Relaxed crystal structures

ZrIn (P4/mmm), relaxed in r2SCAN+rVV10:
{"group": "P4/mmm", "cell": {"a": 3.135, "c": 4.412}, "sites": [["Zr", "1a", 0, 0, 0], ["In", "1d", 0.5, 0.5, 0.5]]}

TcIn (I4/mmm), relaxed in r2SCAN+rVV10:
{"group": "I4/mmm", "cell": {"a": 2.996, "c": 16.579}, "sites": [["Tc", "4e", 0, 0, 0.208], ["In", "4e", 0, 0, 0.4133]]}

TcIn (P4/nmm), relaxed in r2SCAN+rVV10:
{"group": "P4/nmm", "origin": 2, "cell": {"a": 2.989, "c": 8.221}, "sites": [["Tc", "2c", 0.25, 0.25, 0.0854], ["In", "2c", 0.25, 0.25, 0.6684]]}

TcIn (I4/mmm), relaxed in revTPSS:
{"group": "I4/mmm", "cell": {"a": 2.976, "c": 16.606}, "sites": [["Tc", "4e", 0, 0, 0.2073], ["In", "4e", 0, 0, 0.4135]]}

HfIn (P4/mmm), relaxed in r2SCAN+rVV10:
{"group": "P4/mmm", "cell": {"a": 3.088, "c": 4.419}, "sites": [["Hf", "1a", 0, 0, 0], ["In", "1d", 0.5, 0.5, 0.5]]}
